Relaxed structures from a DFT study of interstitial O near the interface of amorphous Al2O3 on amorphous InGa3Zn2O8

They can include metastable forms and reference structures, such as a clean host or a free molecule. Learned potentials proposed many of the starting structures, and made any amorphous part.

A periodic cell (Al104Ga60In20O317Zn40, charge +1, net moment 1 μB), relaxed in HSE06:
541
Lattice="11 11 0 -11 11 0 0 0 25.3497" pbc="T T T"
Ga -2.616 3.959 0.213
O -3.159 9.345 0.199
O 7.891 9.339 0.24
O 0.291 9.943 0.238
In 2.527 14.889 0.266
O 0.31 20.956 0.298
In 2.531 3.927 0.4
Zn -3.69 11.207 0.623
O -5.398 7.164 0.676
Zn 7.516 11.276 0.689
Zn -7.386 11.725 0.661
Zn 3.572 11.746 0.669
O -1.89 16.523 0.706
O 5.693 7.182 0.751
Ga -1.417 9.126 0.903
Ga 5.517 16.205 0.942
Ga 3.435 7.322 0.964
Ga -5.37 16.25 0.981
Ga 3.526 18.356 0.962
Ga -1.398 20.113 0.971
O -2.044 5.513 1.133
O 3.74 5.471 1.06
O 3.659 16.462 1.096
In -0.022 6.217 1.226
O 1.514 7.73 1.153
O -5.182 14.171 1.161
O 5.754 14.181 1.177
O 1.617 18.858 1.224
In 0.215 17.332 1.417
Zn -0.074 13.992 1.546
O -2.909 16.82 1.456
O -2.017 2.882 1.594
O 0.247 12.094 1.632
O -2.034 14.115 1.553
Zn -0.069 2.917 1.651
O -7.656 10.175 1.742
O 3.26 10.198 1.747
O -8 13.339 1.667
O 2.902 13.377 1.66
O 0.36 1.029 1.753
Zn 1.433 9.712 1.845
Zn -9.516 9.856 1.9
O -2.05 10.558 2.117
O 8.984 10.546 2.174
O -4.761 11.362 2.221
O 6.273 11.378 2.185
O 0.757 4.514 2.334
O -1.122 7.832 2.307
O -1.102 18.796 2.413
O 0.494 15.554 2.492
Ga -4.965 13.121 2.621
Ga 6.033 13.122 2.608
O -7.012 7.85 2.74
O 3.905 7.86 2.712
O -5.026 5.509 2.773
Zn -2.669 6.433 2.761
O -5.096 16.515 2.849
O -3.741 8.009 3.093
Ga -0.731 11.445 3.056
Ga 10.279 11.438 3.142
O 7.19 8.098 3.232
Zn -2.318 3.682 3.281
Ga -5.359 7.283 3.335
Ga 5.574 7.304 3.27
Zn -2.354 14.749 3.305
Zn -2.574 17.694 3.344
Ga -8.175 13.05 3.448
Ga 2.791 13.084 3.446
Ga -7.102 9.907 3.453
O 0.354 9.898 3.538
In -3.697 10.017 3.472
Ga 3.804 9.958 3.462
In 7.236 10.102 3.532
O 0.411 20.926 3.614
O 4.632 13.561 3.846
O 0.998 17.793 3.84
O 0.939 6.767 3.879
Ga -0.29 8.131 3.939
O -3.701 13.469 3.905
O 7.269 13.459 3.93
O -6.346 13.565 3.867
Zn 4.755 15.595 3.905
Zn -6.278 15.589 3.96
Ga -0.18 19.188 4.009
Ga 1.245 4.854 4.081
O -8.094 11.39 4.129
O 2.803 11.427 4.132
Ga 1.241 15.859 4.139
O -1.014 12.862 4.243
O -1.015 1.888 4.285
O -2.322 5.255 4.301
Zn 2.797 7.182 4.278
Zn 2.864 18.16 4.274
O -5.552 9.764 4.414
O 5.355 9.865 4.42
O -2.305 16.224 4.47
O 1.759 2.984 4.567
O 1.735 14.002 4.597
O 3.066 5.248 4.704
O 3.09 16.237 4.665
O -8.027 8.945 4.997
O 2.899 8.979 4.987
O -2.4 10.694 4.965
O 8.622 10.717 4.976
O -5.871 7.215 5.149
O 5.042 7.277 5.108
Zn 1.532 10.399 5.097
Zn -9.338 10.404 5.153
Ga -2.702 12.537 5.193
Ga 8.289 12.557 5.224
O -0.968 8.057 5.616
Ga -5.565 13.466 5.592
Ga 5.444 13.472 5.56
O 5.886 15.273 5.615
O -1.004 19.035 5.608
O -5.128 15.262 5.668
O 0.505 4.721 5.82
Zn -0.3 13.922 5.843
Zn -0.323 2.942 5.888
O 0.511 15.737 5.867
Ga -6.383 8.855 5.97
Ga 4.544 8.9 5.954
O -4.373 12.188 6.112
O 6.617 12.181 6.107
In -3.213 5 6.204
Zn 4.771 5.928 6.394
In -3.248 15.924 6.379
Zn 4.788 16.863 6.426
O -2.27 2.884 6.509
In 2.419 3.887 6.527
O -2.234 13.841 6.5
Zn -0.269 6.368 6.574
In 2.412 14.874 6.562
Zn -0.286 17.364 6.632
In -1.898 9.587 6.704
In 9.107 9.6 6.718
O 0.552 10.322 6.702
O 4.026 13.461 6.748
O 0.606 21.314 6.708
O -6.997 13.444 6.759
O -6.48 10.451 6.989
O 4.503 10.472 7.003
O -3.924 9.186 7.227
O 7.089 9.214 7.246
Ga -4.709 10.831 7.357
Ga 6.276 10.84 7.363
O 0.943 2.501 7.459
O -1.829 5.75 7.457
O 1.308 7.088 7.485
O 0.935 13.483 7.46
O -1.827 16.766 7.533
O 1.321 18.093 7.469
O -4.734 17.086 7.633
O 3.628 5.111 7.737
O -4.703 6.014 7.659
O 3.605 16.105 7.746
O -6.781 8.053 7.772
O 4.187 8.079 7.774
Ga 0.84 8.78 7.783
Zn -9.516 11.631 7.803
Zn 1.483 11.609 7.793
Ga 0.866 19.781 7.803
O -2.146 11.255 8.098
O 8.896 11.288 8.096
O -0.902 8.869 8.483
Ga -6.564 12.93 8.466
Ga 4.434 12.935 8.455
In -2.967 13.19 8.477
In 8.036 13.226 8.492
O -0.889 19.844 8.459
Zn 2.863 6.732 8.7
Ga -7.14 9.789 8.668
Ga 3.839 9.806 8.679
O -4.888 12.156 8.701
O 6.119 12.177 8.695
Zn 2.868 17.721 8.698
In -4.827 7.83 8.783
In 6.158 7.858 8.787
O -8.956 9.526 8.947
O 2.011 9.566 8.912
O -7.855 11.745 8.905
O 3.138 11.764 8.911
O -3.9 15.012 8.852
Ga -5.604 15.861 8.892
Ga 5.453 15.843 8.964
O -3.877 4.001 9.082
Ga 0.37 2.765 9.24
Zn -2.22 5.143 9.228
Ga 0.345 13.752 9.233
Zn -2.211 16.113 9.282
O -1.356 3.229 9.528
O -1.387 14.219 9.537
O -5.536 9.69 9.641
O 5.454 9.714 9.641
O 0.272 0.894 9.717
O 0.241 11.892 9.721
O -6.499 14.314 9.663
O 4.484 14.314 9.657
O 1.625 3.971 9.845
Ga -1.407 10.932 9.797
Ga 9.605 10.967 9.805
O 1.599 14.963 9.839
Ga -1.505 7.92 9.93
Ga -1.521 18.918 9.906
O -6.137 6.308 9.973
O 4.857 6.311 9.961
O -3.221 7.315 9.973
O -3.237 18.327 9.976
O -0.929 6.246 10.356
Zn -9.055 11.07 10.397
Zn 1.918 11.079 10.393
O -0.955 17.254 10.403
O 2.115 6.94 10.637
Zn -4.72 11.228 10.574
Zn 6.289 11.252 10.566
O -2.793 11.999 10.573
O 8.214 12.02 10.571
O 2.107 17.931 10.627
Ga 3.091 3.359 10.842
Ga 3.076 14.36 10.833
O -1.203 9.479 11.006
O -1.207 20.485 10.976
In 0.747 5.433 11.172
In 0.741 16.426 11.168
O 2.972 9.816 11.349
O -8.013 9.813 11.373
O -8.546 12.774 11.556
O 2.444 12.776 11.55
In -1.863 2.604 11.669
In -1.862 13.562 11.687
Zn -3.157 6.316 11.75
Ga 4.447 6.369 11.765
Zn -3.149 17.314 11.751
Ga 4.449 17.366 11.776
Ga 2.209 8.292 11.922
Ga 2.211 19.285 11.909
O -0.024 3.559 11.982
O -0.034 14.539 11.983
O 3.56 15.672 12.047
O 3.567 4.677 12.051
O -5.673 12.014 12.083
O 5.331 12.025 12.074
O -2.8 15.439 12.142
O -2.789 4.459 12.158
O -4.915 6.912 12.42
O 6.085 6.9 12.419
Zn 3.701 11.145 12.548
Zn -7.307 11.141 12.581
O -0.69 1.116 12.832
Ga 1.097 1.555 12.845
Ga -1.137 20.089 12.823
Ga -1.135 9.096 12.863
O -0.68 12.094 12.857
Ga 1.102 12.553 12.853
O 3.511 7.469 12.988
O -2.491 7.842 12.97
O 0.642 8.325 13.012
O 3.498 18.456 12.99
O -2.497 18.844 12.957
O 0.635 19.312 12.988
O 0.631 5.649 13.288
O 0.638 16.629 13.277
Ga -4.798 12.848 13.427
Ga 6.196 12.861 13.421
Ga 6.746 8.235 13.546
O -9.026 11.073 13.547
O 2.003 11.081 13.542
Ga -4.247 8.239 13.555
O -2.955 13.101 13.627
O 8.038 13.111 13.621
Al 0.069 4.058 13.7
O -4.991 14.657 13.693
O 6.002 14.668 13.685
Al 0.061 15.046 13.695
Al -3.169 4.086 13.842
Zn 4.141 4.144 13.78
O -4.42 10.032 13.799
O 6.569 10.027 13.787
Al -3.166 15.079 13.839
Zn 4.128 15.144 13.781
O 1.304 2.867 14.08
O 1.301 13.866 14.09
Al 0.722 7.053 14.29
Al 0.722 18.04 14.264
O -1.266 10.021 14.447
O 9.73 10.027 14.398
O -1.442 4.026 14.601
Ga -1.534 11.939 14.606
Ga 9.455 11.951 14.577
O -1.442 15.026 14.606
O -3.481 5.601 14.8
Al -7.245 7.49 14.84
Al 3.766 7.49 14.835
O -3.478 16.592 14.806
O 4.24 5.703 15.033
O 4.229 16.702 15.031
O -5.203 7.608 15.1
O 5.81 7.605 15.107
O -7.615 9.296 15.089
O 3.407 9.296 15.095
O -5.46 12.352 15.131
O 5.536 12.355 15.125
Al -8.98 10.465 15.179
Al 2.051 10.476 15.171
O 2.119 6.776 15.268
O -0.644 7.28 15.343
Al -4.497 10.836 15.334
Al 6.5 10.837 15.319
O 2.103 17.772 15.264
O -0.655 18.269 15.3
O 3.33 3.426 15.503
O 3.321 14.429 15.513
Al -5.097 5.786 15.633
Al -5.09 16.783 15.643
Al -2.207 6.492 15.744
Al -2.203 17.48 15.748
O -0.436 1.902 15.884
Al 1.476 2.513 15.852
Al 2.589 5.119 15.889
O -2.904 11.369 15.923
O 8.098 11.362 15.904
O -0.426 12.905 15.904
Al 1.477 13.513 15.864
Al 2.577 16.121 15.893
Al -1.024 19.985 15.873
Al -1.011 8.993 15.954
O 0.719 9.656 16.043
O -8.693 11.959 16.049
O 0.893 4.278 16.122
O -2.697 8.217 16.092
O 2.332 11.967 16.055
O 0.876 15.276 16.144
O -2.682 19.215 16.097
O 0.679 20.642 16.058
Al -6.171 13.694 16.174
Al 4.827 13.696 16.174
Al -1.121 3.563 16.395
Al -1.101 14.575 16.413
O -5.23 9.797 16.528
O 5.786 9.797 16.523
O -5.129 15.118 16.501
O 5.867 15.12 16.484
Al -4.369 8.209 16.737
Al 6.644 8.213 16.742
Al -6.898 9.357 16.731
Al 4.121 9.355 16.734
O -2.833 2.858 16.945
O -1.947 5.173 16.929
O -1.932 16.18 16.948
O -6.902 7.643 16.984
O 4.117 7.645 17.006
O -2.817 13.867 16.954
O -4.244 6.369 17.174
O -4.226 17.367 17.184
Al -3.607 4.405 17.356
Al -3.595 15.408 17.368
Al -2.933 12.212 17.485
Al 8.066 12.198 17.473
O 2.722 5.307 17.628
O -8.078 10.179 17.619
O 2.962 10.197 17.633
O -6.623 12.918 17.649
O 2.708 16.315 17.627
O 4.407 12.94 17.669
O 1.625 2.524 17.808
Al 1.213 9.621 17.774
O 1.634 13.527 17.82
Al 1.171 20.595 17.801
Al -8.257 12.005 17.917
Al 2.78 12.024 17.925
Al 2.957 6.98 18.149
O -0.718 9.114 18.096
O -0.61 3.456 18.215
Al 1.259 4.341 18.219
O 1.495 7.956 18.226
Al 1.27 15.345 18.249
Al 2.961 17.982 18.151
O -0.7 20.092 18.195
O -4.366 11.613 18.332
O 6.642 11.601 18.334
O -0.608 14.46 18.259
O 1.492 18.935 18.266
O -4.061 8.526 18.462
O 6.948 8.532 18.466
O -1.534 11.819 18.494
O 9.454 11.803 18.491
Al 0.013 1.8 18.557
O 0.211 5.734 18.562
O -10.025 11.196 18.603
O 0.991 11.196 18.607
Al 0.032 12.805 18.576
O 0.211 16.721 18.652
Al -1.432 5.054 18.95
Al -3.644 6.826 18.922
Al -0.148 7.429 18.944
Al -3.651 17.836 18.936
Al -1.435 16.048 19.011
Al -0.157 18.428 19.011
O -3.386 4.769 19.074
O -1.904 6.863 19.079
O -3.392 15.74 19.099
O -1.918 17.841 19.131
Al -5.799 12.514 19.182
Al 5.246 12.538 19.21
Al -1.43 10.247 19.336
Al -4.526 10.045 19.376
Al 6.489 10.055 19.394
Al 9.559 10.246 19.372
O -6.189 9.341 19.611
O 4.84 9.342 19.66
O -7.514 11.892 19.657
O 3.514 11.914 19.667
O 3.553 6.814 19.78
O 3.612 17.799 19.757
O 1.95 4.254 20.023
O 2.009 15.244 20.017
O -4.913 6.429 20.092
O 6.047 6.422 20.069
O -4.999 13.888 20.108
O 6.089 13.89 20.121
O -2.932 10.072 20.208
O 8.063 10.053 20.246
O 0.546 1.884 20.269
O 0.579 12.888 20.291
Al -9.933 11.145 20.49
Al 1.1 11.133 20.484
Al -4.802 15.683 20.482
Al 6.267 15.685 20.504
Al -5.987 7.82 20.602
Al 5.011 7.818 20.637
O -8.831 9.725 20.59
O 2.218 9.723 20.59
O -5.209 11.424 20.608
O 5.828 11.449 20.628
O -1.12 4.706 20.677
O 0.295 7.488 20.662
Al -7.147 10.419 20.668
Al 3.891 10.455 20.679
O 0.261 18.472 20.738
Al 3.013 5.483 20.774
O -0.453 10.314 20.769
O -1.157 15.72 20.781
Al 3.073 16.478 20.765
O -0.479 21.331 20.81
Al 1.385 3.053 21.204
Al 1.469 14.046 21.211
O 4.493 15.577 21.348
O 4.447 4.605 21.371
Al -4.417 12.784 21.432
Al 0.145 5.824 21.52
Al 1.845 8.125 21.518
Al 6.695 12.8 21.464
Al 1.825 19.144 21.544
O 6.37 8.534 21.619
O -4.655 8.583 21.572
Al 0.222 16.795 21.589
O 1.903 6.235 21.911
O 3.705 8.182 21.888
O -7.293 8.257 21.853
Al -3.281 9.527 21.856
Al 7.726 9.522 21.907
O -2.715 13.212 21.877
O 1.988 17.282 21.887
O -3.706 4.851 22.022
O 8.365 13.322 21.976
Al -2.169 14.965 22.009
O -3.747 15.818 21.987
Al -2.023 4.186 22.136
O -8.237 13.445 22.201
O 2.834 13.406 22.193
O -9.896 11.386 22.286
O 1.131 11.353 22.281
O 0.507 3.979 22.384
O 0.687 15.059 22.378
O -7 10.94 22.476
O 4.026 10.901 22.492
Al -0.256 10.142 22.571
Al -6.803 14.379 22.618
Al 4.262 14.358 22.605
Al -0.273 21.171 22.611
O -1.798 9.037 22.698
O -1.78 20.015 22.747
O -1.089 6.029 22.781
O -3.813 11.025 22.848
O -5.314 13.426 22.821
O 5.744 13.425 22.831
O 7.223 11.062 22.858
O 0.92 8.795 23.022
Al -8.43 11.841 23.024
Al 2.598 11.819 23.023
O -0.749 17.034 23.061
O 0.919 19.832 23.068
Al -4.335 5.746 23.419
O -5.899 6.387 23.383
Al -6.706 7.893 23.442
Al -2.495 12.229 23.378
Al -4.302 16.751 23.404
O 5.145 6.41 23.463
Al -1.652 7.464 23.54
Al 4.331 7.92 23.481
Al -5.545 10.763 23.488
Al 5.49 10.797 23.525
Al 8.532 12.334 23.464
Al -1.547 18.465 23.622
O -1.695 14.727 23.748
O -0.966 11.463 23.813
O -1.671 3.779 23.939
O 10.042 11.476 23.882
O -3.329 7.091 24.008
Al 0.023 15.29 23.968
O -3.252 18.058 24.021
Al 0.093 3.999 24.054
O -5.542 9.119 24.123
O 5.514 9.133 24.146
O -6.931 14.426 24.382
O 4.138 14.484 24.362
O 2.994 8.049 24.631
O 2.984 19.009 24.615
O -8.821 11.603 24.691
O 2.146 11.685 24.683
Al -5.298 13.596 24.727
Al 5.79 13.58 24.745
O -4.307 15.513 24.745
O -4.297 4.577 24.822
Al 1.139 8.408 24.766
O -3.389 12.866 24.797
Al 1.176 19.452 24.812
O -5.747 11.819 24.907
O 5.172 11.86 24.899
O 7.589 12.885 24.865
O 0.978 5.177 25.004
O -0.659 7.738 24.985
Al -4.348 8.155 25.02
Al 6.708 8.154 25.038
O 0.494 13.756 24.967
O 0.566 2.626 25.069
Al 0.419 11.86 25.143
O 0.983 16.244 25.124
O -0.615 18.767 25.11
Al 0.455 0.79 25.211
Ga -2.72 14.616 25.311
